Relaxed point defects in SiGaTe (P-3m1)

Each is one defect in a periodic cell, named by the atoms that it adds and removes. Nearby atoms may have rearranged, and its site needn't be the most stable one. Unless it was free, the lattice is the bulk crystal's, which may come from another functional.

One Ga vacancy (Ga17Si18Te18, charge -1), relaxed in r2SCAN+rVV10:
53
Lattice="-11.8984 0 0 -5.9492 -10.3043 0 -5.9492 3.4348 11.7108" pbc="T T T"
Si -13.79 -8.037 0.247
Si -9.856 -1.211 0.265
Si -9.853 -8.04 0.442
Si -11.867 -4.602 0.38
Si -7.886 -4.625 0.426
Si -3.919 -4.597 0.428
Si -5.921 -1.163 0.384
Si -1.939 -1.178 0.438
Si -5.699 -8.151 0.5
Ga -14.11 -7.926 2.598
Ga -10.041 -0.964 2.632
Ga -10.025 -8.029 2.849
Ga -16.002 -4.533 2.827
Ga -11.954 -4.525 2.778
Ga -7.971 -4.508 2.827
Ga -6.009 -1.099 2.785
Ga -13.949 -1.016 2.837
Te -16.68 -8.647 3.01
Te -12.203 -9.091 4.024
Te -13.968 -5.706 4.037
Te -11.93 -2.196 4.04
Te -8.1 -2.102 4.014
Te -9.996 -5.677 4.07
Te -15.92 -2.232 4.063
Te -6.06 -5.545 4.167
Te -2.211 1.164 4.209
Te -7.831 -4.612 7.61
Te -5.869 -1.208 7.628
Te -11.822 2.22 7.622
Te -3.91 2.175 7.606
Te -13.846 -8.021 7.716
Te -15.726 -4.655 7.727
Te -11.834 -4.622 7.656
Te -13.781 -1.261 7.719
Te -9.89 -1.177 7.697
Ga -9.823 -5.807 8.842
Ga -17.769 -5.789 8.929
Ga -7.878 -2.315 8.93
Ga -13.812 1.077 8.931
Ga -5.913 1.079 8.944
Ga -15.821 -2.342 8.997
Ga -9.875 1.118 9.009
Ga -13.743 -5.745 9.101
Ga -11.819 -2.397 9.083
Si -21.672 -5.806 11.209
Si -17.744 -5.754 11.324
Si -19.794 -2.289 11.324
Si -17.82 1.116 11.338
Si -13.81 1.082 11.326
Si -15.82 -2.318 11.396
Si -9.879 1.132 11.398
Si -13.75 -5.736 11.527
Si -11.821 -2.384 11.509

One Si vacancy (Ga18Si17Te18, charge -2), loosely relaxed in r2SCAN+rVV10:
53
Lattice="-11.8984 0 0 -5.9492 -10.3043 0 -5.9492 3.4348 11.7108" pbc="T T T"
Si -13.791 -8.04 0.304
Si -9.847 -1.198 0.315
Si -11.873 -4.594 0.407
Si -7.882 -4.59 0.442
Si -3.932 -4.569 0.445
Si -5.926 -1.154 0.414
Si -9.859 -8.044 0.484
Si -1.966 -1.164 0.477
Ga -5.711 -8.136 0.572
Ga -14.106 -7.954 2.662
Ga -10.016 -0.979 2.689
Ga -15.996 -4.554 2.839
Ga -11.958 -4.545 2.805
Ga -7.963 -4.495 2.84
Ga -6.003 -1.108 2.818
Ga -9.998 -8.034 2.894
Ga -13.955 -1.044 2.882
Te -16.589 -8.72 3.172
Te -12.175 -9.1 4.064
Te -13.966 -5.709 4.075
Te -9.983 -5.671 4.101
Te -6.058 -5.64 4.107
Te -15.938 -2.272 4.111
Te -11.926 -2.229 4.073
Te -8.077 -2.123 4.069
Te -14.118 1.126 4.279
Te -19.722 -4.6 7.638
Te -11.826 -4.603 7.742
Te -17.774 -1.19 7.692
Te -9.89 -1.159 7.726
Te -11.83 2.249 7.676
Te -3.921 2.199 7.654
Te -13.849 -8.004 7.752
Te -15.73 -4.639 7.765
Te -13.785 -1.247 7.754
Ga -9.799 -5.794 8.925
Ga -17.772 -5.758 8.991
Ga -15.817 -2.332 9.049
Ga -7.89 -2.312 8.977
Ga -13.822 1.091 8.973
Ga -9.876 1.132 9.048
Ga -5.924 1.105 9.002
Ga -13.76 -5.735 9.174
Ga -11.823 -2.354 9.154
Si -21.655 -5.806 11.281
Si -17.753 -5.731 11.386
Si -19.805 -2.289 11.37
Si -15.816 -2.311 11.446
Si -17.826 1.14 11.395
Si -13.827 1.099 11.365
Si -9.877 1.142 11.437
Si -13.782 -5.736 11.586
Si -11.833 -2.342 11.564

One Si vacancy (Ga18Si17Te18, charge -4), loosely relaxed in r2SCAN+rVV10:
53
Lattice="-11.8984 0 0 -5.9492 -10.3043 0 -5.9492 3.4348 11.7108" pbc="T T T"
Si -13.895 -8.024 0.383
Si -9.924 -8.044 0.395
Si -11.889 -4.569 0.388
Si -7.9 -4.578 0.399
Si -3.979 -4.571 0.396
Si -9.906 -1.096 0.393
Si -5.964 -1.142 0.377
Si -2.015 -1.125 0.393
Ga -5.957 -8.047 0.771
Ga -9.866 -8.052 2.799
Ga -14.015 -8.018 2.784
Ga -15.96 -4.599 2.797
Ga -7.842 -4.587 2.801
Ga -11.886 -4.526 2.785
Ga -5.982 -1.108 2.782
Ga -13.915 -0.991 2.795
Ga -9.933 -0.959 2.795
Te -11.966 -9.091 4.028
Te -13.888 -5.677 4.046
Te -9.909 -5.7 4.049
Te -15.88 -2.274 4.024
Te -7.99 -2.251 4.033
Te -11.922 -2.209 4.041
Te -16.006 -9.022 4.055
Te -17.855 -5.778 4.072
Te -13.918 1.194 4.155
Te -7.884 -4.578 7.629
Te -3.945 2.228 7.646
Te -15.846 -4.596 7.657
Te -17.81 -1.158 7.743
Te -13.839 -1.213 7.698
Te -9.879 -1.208 7.692
Te -11.883 2.241 7.699
Te -7.897 2.232 7.674
Te -11.861 -4.639 7.761
Ga -9.821 -5.791 9.048
Ga -17.84 -5.735 8.971
Ga -15.823 -2.329 9.019
Ga -7.913 -2.335 9.012
Ga -13.89 1.095 8.997
Ga -9.889 1.096 8.994
Ga -5.911 1.163 9.024
Ga -13.903 -5.778 9.058
Ga -11.863 -2.331 9.106
Si -21.834 -5.68 11.418
Si -17.862 -5.705 11.371
Si -13.876 -5.714 11.432
Si -19.834 -2.288 11.402
Si -15.839 -2.299 11.409
Si -13.909 1.14 11.395
Si -9.912 1.139 11.388
Si -17.844 1.187 11.409
Si -11.876 -2.326 11.477

One Si vacancy (Ga18Si17Te18, charge -1, atomic moments summing to 0.6 μB), loosely relaxed in r2SCAN+rVV10:
53
Lattice="-11.8984 0 0 -5.9492 -10.3043 0 -5.9492 3.4348 11.7108" pbc="T T T"
Si -13.804 -8.05 0.294
Si -9.852 -1.202 0.313
Si -11.874 -4.602 0.401
Si -7.885 -4.598 0.446
Si -3.94 -4.578 0.438
Si -5.928 -1.161 0.41
Si -9.862 -8.049 0.467
Si -1.971 -1.177 0.453
Ga -5.719 -8.143 0.562
Ga -14.092 -7.939 2.663
Ga -10.019 -0.972 2.687
Ga -15.966 -4.541 2.834
Ga -11.945 -4.541 2.803
Ga -7.967 -4.476 2.843
Ga -6.006 -1.107 2.813
Ga -10.003 -8.004 2.879
Ga -13.927 -1.061 2.858
Te -16.603 -8.715 3.173
Te -12.159 -9.103 4.07
Te -13.957 -5.707 4.082
Te -9.98 -5.666 4.118
Te -15.938 -2.238 4.135
Te -11.924 -2.23 4.085
Te -8.083 -2.102 4.078
Te -6.052 -5.531 4.183
Te -14.056 1.148 4.223
Te -19.732 -4.604 7.649
Te -13.843 -8.011 7.746
Te -11.836 -4.62 7.74
Te -17.78 -1.201 7.702
Te -9.895 -1.168 7.731
Te -15.816 2.186 7.652
Te -11.833 2.244 7.692
Te -15.734 -4.644 7.772
Te -13.786 -1.242 7.758
Ga -9.808 -5.804 8.916
Ga -17.778 -5.76 8.991
Ga -15.815 -2.337 9.045
Ga -7.897 -2.32 8.981
Ga -13.826 1.089 8.983
Ga -9.869 1.124 9.04
Ga -5.924 1.096 8.995
Ga -11.824 -2.369 9.144
Ga -13.768 -5.748 9.168
Si -21.666 -5.817 11.276
Si -17.76 -5.737 11.393
Si -19.809 -2.296 11.379
Si -15.816 -2.313 11.448
Si -17.824 1.131 11.395
Si -13.831 1.094 11.379
Si -9.885 1.133 11.434
Si -13.786 -5.745 11.583
Si -11.842 -2.345 11.559

One Te vacancy (Ga18Si18Te17, charge -2), loosely relaxed in r2SCAN+rVV10:
53
Lattice="-11.8984 0 0 -5.9492 -10.3043 0 -5.9492 3.4348 11.7108" pbc="T T T"
Si -5.948 -8.015 0.336
Si -11.877 -4.565 0.341
Si -7.89 -4.512 0.28
Si -9.834 -1.148 0.277
Si -13.872 -8.011 0.368
Si -9.918 -7.987 0.359
Si -3.965 -4.566 0.363
Si -1.965 -1.158 0.35
Si -5.876 -1.101 0.494
Ga -17.856 -7.995 2.723
Ga -11.895 -4.548 2.731
Ga -7.912 -4.512 2.688
Ga -13.888 -1.119 2.748
Ga -9.877 -1.12 2.679
Ga -13.892 -7.989 2.755
Ga -9.925 -7.974 2.756
Ga -15.892 -4.556 2.757
Ga -5.889 -1.084 2.862
Te -9.893 -5.66 4.03
Te -11.877 -2.243 4.019
Te -9.94 1.161 4.038
Te -11.912 -9.067 4.131
Te -17.887 -5.713 4.057
Te -13.892 -5.68 4.053
Te -15.824 -2.287 4.137
Te -7.931 -2.243 4.064
Te -13.884 1.187 4.065
Te -12.009 -4.698 7.638
Te -9.91 -1.259 7.649
Te -7.979 -4.589 7.675
Te -5.939 -1.178 7.663
Te -13.827 -1.075 7.705
Te -15.696 2.224 7.734
Te -8.166 2.168 7.744
Te -16.049 -4.785 7.759
Ga -9.972 -5.761 8.907
Ga -11.931 -2.381 8.898
Ga -15.835 -2.347 8.912
Ga -10.462 1.038 8.941
Ga -5.951 1.151 8.909
Ga -12.997 1.626 8.938
Ga -18.18 -6.185 8.982
Ga -13.99 -5.826 8.964
Ga -7.929 -2.318 8.971
Si -21.805 -5.707 11.313
Si -15.833 -2.261 11.322
Si -11.879 -2.289 11.307
Si -17.811 1.164 11.319
Si -13.726 1.229 11.26
Si -9.91 1.156 11.336
Si -17.84 -5.712 11.354
Si -13.891 -5.724 11.355
Si -19.819 -2.274 11.361

One Te vacancy (Ga18Si18Te17, charge -1, atomic moments summing to 0.5 μB), relaxed in r2SCAN+rVV10:
53
Lattice="-11.8984 0 0 -5.9492 -10.3043 0 -5.9492 3.4348 11.7108" pbc="T T T"
Si -9.926 -8.008 0.343
Si -5.953 -8.02 0.34
Si -11.888 -4.575 0.336
Si -7.905 -4.54 0.309
Si -1.984 -1.156 0.334
Si -9.866 -1.146 0.299
Si -13.882 -8.018 0.356
Si -3.974 -4.578 0.354
Si -5.918 -1.127 0.522
Ga -17.862 -8.002 2.725
Ga -13.892 -8.002 2.749
Ga -9.937 -7.986 2.743
Ga -11.906 -4.554 2.727
Ga -7.924 -4.533 2.717
Ga -13.9 -1.132 2.736
Ga -9.895 -1.122 2.698
Ga -15.896 -4.557 2.755
Ga -5.921 -1.097 2.893
Te -13.9 -5.693 4.037
Te -9.919 -5.678 4.026
Te -11.894 -2.252 4.014
Te -13.898 1.172 4.042
Te -9.944 1.162 4.037
Te -11.915 -9.072 4.13
Te -17.881 -5.723 4.061
Te -15.834 -2.29 4.13
Te -7.961 -2.261 4.082
Te -11.966 -4.656 7.609
Te -5.92 -1.171 7.639
Te -15.988 -4.752 7.727
Te -7.93 -4.62 7.674
Te -9.912 -1.193 7.657
Te -13.787 -1.016 7.708
Te -15.669 2.246 7.708
Te -8.104 2.207 7.723
Ga -9.954 -5.739 8.91
Ga -11.902 -2.36 8.911
Ga -15.825 -2.312 8.92
Ga -5.919 1.137 8.917
Ga -13.178 1.536 8.942
Ga -18.049 -6.146 8.971
Ga -13.935 -5.788 8.953
Ga -7.915 -2.311 8.955
Ga -10.352 1.133 8.953
Si -21.815 -5.712 11.314
Si -13.889 -5.723 11.343
Si -19.826 -2.282 11.347
Si -15.845 -2.272 11.325
Si -11.89 -2.298 11.315
Si -17.827 1.153 11.322
Si -13.775 1.201 11.306
Si -17.852 -5.75 11.367
Si -9.947 1.159 11.367

One interstitial Ga atom (Ga19Si18Te18, charge +3), loosely relaxed in r2SCAN+rVV10:
55
Lattice="-11.8984 0 0 -5.9492 -10.3043 0 -5.9492 3.4348 11.7108" pbc="T T T"
Si -13.896 -8.021 0.144
Si -7.936 -4.587 0.347
Si -1.983 -1.158 0.303
Si -9.944 -8.015 0.352
Si -5.931 -8.012 0.355
Si -11.911 -4.621 0.381
Si -3.966 -4.614 0.38
Si -9.896 -1.139 0.377
Si -5.971 -1.149 0.363
Ga -13.92 -7.99 2.482
Ga -13.898 -1.121 2.704
Ga -17.925 -7.909 2.761
Ga -9.863 -7.916 2.758
Ga -11.833 -4.567 2.78
Ga -7.951 -4.557 2.755
Ga -15.971 -4.55 2.783
Ga -9.891 -1.216 2.778
Ga -5.986 -1.237 2.768
Te -15.847 -9.111 3.947
Te -11.969 -9.114 3.897
Te -13.908 -5.776 3.978
Te -11.942 -2.261 4.044
Te -13.899 1.159 4.048
Te -17.906 -5.681 4.122
Te -9.906 -5.691 4.119
Te -15.858 -2.258 4.072
Te -7.944 -2.299 4.13
Ga -13.892 -8.035 5.573
Te -17.816 -8.052 7.597
Te -9.895 -8.063 7.59
Te -15.846 -4.605 7.614
Te -11.889 -4.59 7.588
Te -9.886 -1.156 7.573
Te -5.925 -1.154 7.598
Te -7.913 -4.617 7.669
Te -13.854 -1.186 7.67
Te -7.894 2.28 8.196
Ga -17.81 -5.776 8.917
Ga -9.936 -5.774 8.894
Ga -15.869 -2.31 8.929
Ga -11.844 -2.31 8.921
Ga -7.919 -2.281 8.898
Ga -13.861 1.13 8.919
Ga -13.866 -5.492 9.031
Ga -10.085 1.008 9.031
Ga -5.716 0.998 9.056
Si -21.846 -5.75 11.289
Si -17.831 -5.75 11.31
Si -19.838 -2.261 11.294
Si -11.895 -2.289 11.347
Si -13.886 1.144 11.343
Si -13.884 -5.692 11.416
Si -15.874 -2.29 11.352
Si -17.806 1.11 11.432
Si -9.947 1.114 11.41

One interstitial Ga atom (Ga19Si18Te18, charge -1), loosely relaxed in r2SCAN+rVV10:
55
Lattice="-11.8984 0 0 -5.9492 -10.3043 0 -5.9492 3.4348 11.7108" pbc="T T T"
Si -13.866 -8.024 0.344
Si -9.891 -8.022 0.348
Si -11.891 -4.598 0.345
Si -9.892 -1.204 0.316
Si -1.999 -1.204 0.302
Si -5.933 -1.15 0.35
Si -5.922 -7.934 0.386
Si -7.91 -4.584 0.38
Si -3.965 -4.598 0.369
Ga -11.875 0.057 1.411
Ga -13.924 -7.969 2.738
Ga -9.916 -7.962 2.741
Ga -11.924 -4.563 2.732
Ga -5.957 -1.078 2.746
Ga -17.839 -7.811 2.825
Ga -15.905 -4.52 2.771
Ga -7.916 -4.516 2.787
Ga -13.912 -1.109 2.756
Ga -9.926 -1.092 2.792
Te -11.923 -9.085 4.038
Te -13.921 -5.68 4.044
Te -9.929 -5.673 4.049
Te -19.843 -9.086 4.066
Te -15.886 -9.061 4.127
Te -11.936 -2.291 4.082
Te -15.907 -2.229 4.079
Te -7.93 -2.207 4.084
Te -17.852 -5.531 4.226
Te -17.797 -8.062 7.624
Te -9.845 -8.055 7.647
Te -13.838 -1.178 7.629
Te -9.847 -1.187 7.611
Te -13.866 -8.039 7.655
Te -15.807 -4.607 7.676
Te -11.843 -4.621 7.65
Te -7.88 -4.617 7.676
Te -5.902 -1.187 7.66
Ga -11.842 -2.297 8.927
Ga -9.903 1.085 8.948
Ga -5.908 1.148 8.924
Ga -17.796 -5.778 8.952
Ga -13.812 -5.751 8.962
Ga -9.878 -5.761 8.961
Ga -15.807 -2.299 8.967
Ga -7.895 -2.311 8.97
Ga -13.819 1.11 8.957
Si -21.785 -5.737 11.349
Si -17.826 -5.729 11.343
Si -13.846 -5.739 11.34
Si -11.871 -2.241 11.32
Si -17.814 1.13 11.306
Si -9.977 1.085 11.342
Si -19.824 -2.309 11.364
Si -15.83 -2.286 11.353
Si -13.813 1.124 11.352

One interstitial Ga atom (Ga19Si18Te18, charge -3), loosely relaxed in r2SCAN+rVV10:
55
Lattice="-11.8984 0 0 -5.9492 -10.3043 0 -5.9492 3.4348 11.7108" pbc="T T T"
Si -7.887 -4.588 0.346
Si -13.866 -7.981 0.355
Si -9.907 -7.993 0.378
Si -5.939 -8.044 0.363
Si -3.993 -4.573 0.353
Si -9.84 -1.111 0.412
Si -5.959 -1.13 0.366
Si -2.079 -1.064 0.4
Si -11.899 -4.474 0.477
Ga -11.977 -0.246 1.774
Ga -13.884 -8.009 2.737
Ga -9.849 -8.093 2.765
Ga -17.847 -8.034 2.776
Ga -15.872 -4.609 2.759
Ga -7.871 -4.612 2.756
Ga -5.944 -1.168 2.759
Ga -11.84 -4.476 2.921
Ga -10.032 -1.36 2.943
Ga -13.723 -1.523 3.01
Te -5.948 1.135 4.041
Te -17.817 -5.771 4.1
Te -9.824 -5.801 4.071
Te -13.877 -5.727 4.068
Te -7.88 -2.343 4.114
Te -13.867 1.049 4.126
Te -9.867 1.119 4.063
Te -15.958 -2.376 4.16
Te -11.8 -2.571 4.741
Te -11.927 -4.511 7.395
Te -15.93 -4.506 7.644
Te -13.978 -1.12 7.596
Te -9.877 -1.108 7.624
Te -17.853 -7.987 7.656
Te -13.914 -7.926 7.714
Te -9.939 -7.942 7.69
Te -7.928 -4.538 7.698
Te -5.984 -1.053 7.691
Ga -11.93 -2.286 8.828
Ga -13.851 -5.55 8.922
Ga -10.037 -5.577 8.947
Ga -13.892 1.152 8.944
Ga -17.854 -5.708 8.978
Ga -15.924 -2.239 8.998
Ga -7.934 -2.243 9
Ga -9.925 1.159 8.978
Ga -5.973 1.238 9.002
Si -11.874 -2.318 11.247
Si -21.762 -5.722 11.328
Si -13.896 -5.706 11.303
Si -13.849 1.149 11.334
Si -17.835 -5.699 11.363
Si -19.809 -2.229 11.408
Si -15.881 -2.238 11.414
Si -17.856 1.229 11.391
Si -9.948 1.164 11.363

One interstitial Ga atom (Ga19Si18Te18, charge +2, atomic moments summing to 0.6 μB), relaxed in r2SCAN+rVV10:
55
Lattice="-11.8984 0 0 -5.9492 -10.3043 0 -5.9492 3.4348 11.7108" pbc="T T T"
Si -13.894 -8.022 0.189
Si -7.933 -4.587 0.338
Si -1.981 -1.152 0.305
Si -9.939 -8.005 0.362
Si -5.937 -8 0.362
Si -11.897 -4.617 0.371
Si -3.973 -4.609 0.375
Si -9.889 -1.151 0.364
Si -5.973 -1.153 0.365
Ga -13.913 -7.996 2.537
Ga -7.949 -4.561 2.745
Ga -9.897 -1.21 2.748
Ga -13.899 -1.122 2.703
Ga -17.924 -7.917 2.751
Ga -9.881 -7.92 2.753
Ga -15.965 -4.55 2.765
Ga -11.842 -4.561 2.757
Ga -5.998 -1.22 2.755
Te -15.886 -9.134 3.947
Te -11.947 -9.13 3.932
Te -13.912 -5.733 3.974
Te -11.933 -2.261 4.033
Te -13.907 1.164 4.041
Te -17.9 -5.682 4.116
Te -9.914 -5.681 4.108
Te -15.872 -2.254 4.057
Te -7.958 -2.299 4.114
Ga -13.936 -8.014 5.62
Te -9.894 -8.063 7.592
Te -17.8 -8.047 7.593
Te -15.843 -4.621 7.61
Te -11.88 -4.603 7.586
Te -13.853 -1.186 7.626
Te -9.877 -1.163 7.579
Te -5.924 -1.164 7.601
Te -7.912 -4.619 7.668
Te -7.884 2.274 8.274
Ga -17.813 -5.773 8.93
Ga -9.931 -5.773 8.912
Ga -15.852 -2.318 8.916
Ga -11.856 -2.311 8.909
Ga -7.916 -2.289 8.915
Ga -13.85 1.122 8.902
Ga -13.863 -5.494 9.042
Ga -10.081 1.005 9.039
Ga -5.71 0.989 9.06
Si -21.844 -5.746 11.304
Si -17.831 -5.746 11.321
Si -19.836 -2.265 11.307
Si -15.866 -2.291 11.326
Si -11.894 -2.288 11.322
Si -13.879 1.14 11.315
Si -13.884 -5.682 11.414
Si -17.804 1.111 11.423
Si -9.947 1.118 11.409

One interstitial Ga atom (Ga19Si18Te18, charge -2, atomic moments summing to 0.5 μB), loosely relaxed in r2SCAN+rVV10:
55
Lattice="-11.8984 0 0 -5.9492 -10.3043 0 -5.9492 3.4348 11.7108" pbc="T T T"
Si -13.88 -7.994 0.362
Si -9.929 -8.005 0.379
Si -5.984 -8.007 0.387
Si -7.914 -4.587 0.364
Si -3.996 -4.568 0.36
Si -11.912 -4.532 0.444
Si -9.895 -1.168 0.43
Si -5.963 -1.137 0.366
Si -2.1 -1.102 0.367
Ga -12.04 -0.104 1.744
Ga -13.872 -8 2.749
Ga -9.872 -8.083 2.766
Ga -17.887 -7.937 2.816
Ga -15.871 -4.574 2.757
Ga -7.92 -4.589 2.771
Ga -5.919 -1.146 2.757
Ga -11.843 -4.514 2.869
Ga -9.943 -1.245 2.917
Ga -13.742 -1.409 2.977
Te -9.864 -5.798 4.075
Te -17.833 -5.683 4.124
Te -13.883 -5.707 4.058
Te -15.912 -2.33 4.14
Te -7.865 -2.308 4.111
Te -5.954 1.145 4.061
Te -9.9 1.182 4.077
Te -13.882 1.116 4.162
Te -11.685 -2.487 4.555
Te -17.847 -8.012 7.639
Te -11.86 -4.566 7.551
Te -15.909 -4.541 7.632
Te -13.924 -1.151 7.615
Te -9.879 -1.14 7.59
Te -13.893 -7.963 7.699
Te -9.921 -7.998 7.69
Te -7.924 -4.573 7.714
Te -5.96 -1.102 7.689
Ga -13.867 -5.612 8.93
Ga -11.891 -2.275 8.875
Ga -9.922 1.124 8.946
Ga -17.828 -5.736 8.97
Ga -9.949 -5.69 8.99
Ga -15.89 -2.273 8.985
Ga -7.939 -2.258 8.982
Ga -13.866 1.129 8.951
Ga -5.967 1.193 8.996
Si -13.921 -5.715 11.316
Si -11.889 -2.28 11.28
Si -13.861 1.139 11.348
Si -9.969 1.146 11.333
Si -21.811 -5.722 11.392
Si -17.85 -5.712 11.358
Si -19.833 -2.251 11.387
Si -15.882 -2.263 11.395
Si -17.89 1.181 11.389

One interstitial Si atom (Ga18Si19Te18, charge -2), loosely relaxed in r2SCAN+rVV10:
55
Lattice="-11.8984 0 0 -5.9492 -10.3043 0 -5.9492 3.4348 11.7108" pbc="T T T"
Si -5.947 -8.017 0.349
Si -3.929 -4.58 0.349
Si -13.884 -7.981 0.39
Si -9.903 -7.98 0.417
Si -11.901 -4.583 0.357
Si -7.966 -4.582 0.352
Si -9.934 -1.158 0.373
Si -5.944 -1.147 0.362
Si -1.957 -1.146 0.387
Ga -17.831 -7.981 2.748
Ga -15.809 -4.516 2.703
Ga -8.005 -4.549 2.706
Ga -9.935 -1.134 2.735
Ga -13.868 -7.979 2.757
Ga -9.875 -7.998 2.789
Ga -11.92 -4.568 2.756
Ga -13.886 -1.065 2.757
Ga -5.964 -1.136 2.752
Te -5.955 -5.583 3.909
Te -7.962 -2.275 4.047
Te -15.857 -2.247 4.042
Te -9.873 1.132 4.009
Te -5.943 1.174 4.049
Te -13.908 -5.689 4.087
Te -9.94 -5.679 4.089
Te -11.918 -2.269 4.053
Te -13.865 1.183 4.106
Te -17.767 -7.682 6.206
Te -19.77 -4.667 7.697
Te -15.922 -4.687 7.684
Te -11.88 -4.626 7.691
Te -13.878 -1.202 7.664
Te -9.919 -1.155 7.667
Te -5.927 -1.187 7.657
Te -7.964 2.234 7.658
Te -3.919 2.223 7.67
Si -11.919 2.176 8.552
Ga -15.855 -2.384 8.945
Ga -7.933 -2.347 8.922
Ga -5.954 1.128 8.936
Ga -13.906 -5.768 8.953
Ga -9.879 -5.782 8.96
Ga -11.89 -2.309 8.965
Ga -13.899 1.05 9.036
Ga -9.911 1.109 9.047
Ga -17.852 -5.838 9.115
Si -19.815 -2.286 11.309
Si -15.872 -2.283 11.328
Si -17.845 1.143 11.333
Si -21.796 -5.728 11.357
Si -13.894 -5.72 11.351
Si -11.895 -2.27 11.363
Si -13.921 1.122 11.403
Si -9.853 1.129 11.414
Si -17.831 -5.659 11.467

One interstitial Si atom (Ga18Si19Te18, charge -4), relaxed in r2SCAN+rVV10:
55
Lattice="-11.8984 0 0 -5.9492 -10.3043 0 -5.9492 3.4348 11.7108" pbc="T T T"
Si -7.934 -4.591 0.345
Si -3.967 -4.586 0.334
Si -5.953 -1.138 0.305
Si -13.869 -8.006 0.364
Si -9.924 -8.016 0.353
Si -5.948 -8.003 0.396
Si -11.896 -4.608 0.385
Si -9.905 -1.137 0.396
Si -1.981 -1.14 0.398
Ga -9.846 -7.991 2.745
Ga -15.85 -4.537 2.725
Ga -5.935 -1.083 2.713
Ga -17.825 -8.04 2.83
Ga -13.908 -7.966 2.754
Ga -11.901 -4.59 2.781
Ga -7.91 -4.57 2.752
Ga -13.84 -1.072 2.832
Ga -9.89 -1.128 2.835
Te -11.885 -9.107 4.032
Te -15.875 -2.247 4.043
Te -17.802 -5.691 4.055
Te -13.893 -5.681 4.077
Te -9.886 -5.692 4.104
Te -7.852 -2.275 4.073
Te -11.881 -2.259 4.191
Te -9.9 1.14 4.236
Te -13.88 1.207 4.276
Si -11.896 0.001 5.85
Te -9.914 -1.206 7.423
Te -17.861 -8.044 7.51
Te -13.889 -1.14 7.465
Te -9.994 -8.031 7.631
Te -15.851 -4.626 7.624
Te -11.944 -4.612 7.649
Te -7.96 -4.613 7.593
Te -5.96 -1.199 7.673
Te -7.918 2.246 7.658
Ga -17.844 -5.713 8.919
Ga -9.935 -5.734 8.947
Ga -15.831 -2.339 8.946
Ga -11.914 -2.263 8.873
Ga -13.902 1.129 8.866
Ga -9.953 1.072 8.87
Ga -13.895 -5.77 8.978
Ga -8.001 -2.315 8.955
Ga -5.962 1.082 8.991
Si -17.845 -5.697 11.315
Si -19.817 -2.29 11.347
Si -15.871 -2.3 11.336
Si -11.894 -2.303 11.307
Si -13.885 1.136 11.304
Si -9.912 1.138 11.304
Si -21.807 -5.715 11.355
Si -13.875 -5.72 11.369
Si -17.837 1.137 11.397

One interstitial Si atom (Ga18Si19Te18, charge +1, atomic moments summing to 0.5 μB), relaxed in r2SCAN+rVV10:
55
Lattice="-11.8984 0 0 -5.9492 -10.3043 0 -5.9492 3.4348 11.7108" pbc="T T T"
Si -13.886 -8.006 0.334
Si -11.908 -4.595 0.323
Si -3.981 -4.574 0.339
Si -5.952 -1.144 0.346
Si -9.894 -8.023 0.366
Si -5.938 -8.019 0.36
Si -7.933 -4.577 0.355
Si -1.978 -1.156 0.361
Si -9.912 -1.15 0.361
Ga -13.858 -7.94 2.723
Ga -15.894 -4.552 2.731
Ga -11.94 -4.625 2.709
Ga -7.946 -4.557 2.748
Ga -5.958 -1.122 2.739
Ga -17.837 -7.975 2.755
Ga -9.97 -7.956 2.763
Ga -13.901 -1.157 2.754
Ga -9.911 -1.139 2.757
Te -13.921 -5.688 4.044
Te -5.98 1.178 4.043
Te -17.867 -5.689 4.057
Te -9.943 -5.678 4.061
Te -15.892 -2.268 4.054
Te -11.909 -2.287 4.069
Te -7.934 -2.263 4.058
Te -13.864 1.147 4.086
Te -9.938 1.156 4.094
Si -11.899 0.002 5.853
Te -17.829 -8.017 7.631
Te -13.85 -8.038 7.646
Te -9.91 -8.042 7.647
Te -11.876 -4.617 7.643
Te -7.901 -4.626 7.643
Te -13.856 -1.159 7.605
Te -9.927 -1.146 7.612
Te -15.818 -4.616 7.659
Te -5.916 -1.178 7.657
Ga -11.903 -2.329 8.942
Ga -7.875 -2.347 8.939
Ga -13.878 1.138 8.942
Ga -9.891 1.155 8.948
Ga -13.847 -5.756 8.971
Ga -17.801 -5.678 8.993
Ga -9.899 -5.747 8.953
Ga -15.887 -2.365 8.98
Ga -5.937 1.122 8.963
Si -21.809 -5.728 11.347
Si -19.849 -2.283 11.336
Si -11.906 -2.286 11.338
Si -13.88 1.148 11.339
Si -9.918 1.153 11.341
Si -17.834 -5.71 11.378
Si -13.863 -5.733 11.363
Si -15.857 -2.299 11.369
Si -17.841 1.144 11.355

One interstitial Si atom (Ga18Si19Te18, charge -1, atomic moments summing to 0.6 μB), loosely relaxed in r2SCAN+rVV10:
55
Lattice="-11.8984 0 0 -5.9492 -10.3043 0 -5.9492 3.4348 11.7108" pbc="T T T"
Si -5.959 -8.017 0.331
Si -7.969 -4.584 0.342
Si -13.883 -8.013 0.384
Si -9.91 -8.01 0.394
Si -11.911 -4.59 0.368
Si -3.933 -4.598 0.364
Si -9.932 -1.169 0.367
Si -5.947 -1.175 0.364
Si -1.951 -1.142 0.403
Ga -17.875 -7.962 2.716
Ga -15.816 -4.507 2.719
Ga -8.056 -4.516 2.694
Ga -9.969 -1.184 2.733
Ga -13.868 -7.966 2.764
Ga -9.919 -7.996 2.777
Ga -11.955 -4.57 2.766
Ga -13.883 -1.07 2.776
Ga -5.981 -1.146 2.752
Te -6 -5.565 3.87
Te -9.92 1.124 3.958
Te -19.837 -9.102 4.087
Te -13.933 -5.698 4.111
Te -9.966 -5.684 4.076
Te -11.939 -2.284 4.083
Te -7.984 -2.264 4.066
Te -15.867 -2.239 4.055
Te -5.968 1.158 4.061
Te -17.516 -7.604 6.207
Te -19.781 -4.664 7.693
Te -15.885 -4.626 7.69
Te -11.87 -4.612 7.698
Te -13.876 -1.202 7.668
Te -5.931 -1.18 7.659
Te -9.89 -1.147 7.699
Te -7.941 2.235 7.663
Te -3.919 2.242 7.67
Si -11.869 2.129 8.516
Ga -13.891 -5.765 8.947
Ga -7.914 -2.352 8.938
Ga -5.941 1.129 8.949
Ga -17.824 -5.832 9.046
Ga -9.884 -5.773 8.977
Ga -15.861 -2.342 8.965
Ga -11.882 -2.293 8.972
Ga -13.894 1.068 9.001
Ga -9.846 1.112 9.089
Si -13.893 -5.73 11.342
Si -19.819 -2.306 11.327
Si -15.882 -2.294 11.346
Si -17.846 1.135 11.345
Si -21.808 -5.737 11.371
Si -17.84 -5.71 11.43
Si -11.899 -2.27 11.365
Si -13.917 1.118 11.376
Si -9.846 1.118 11.447
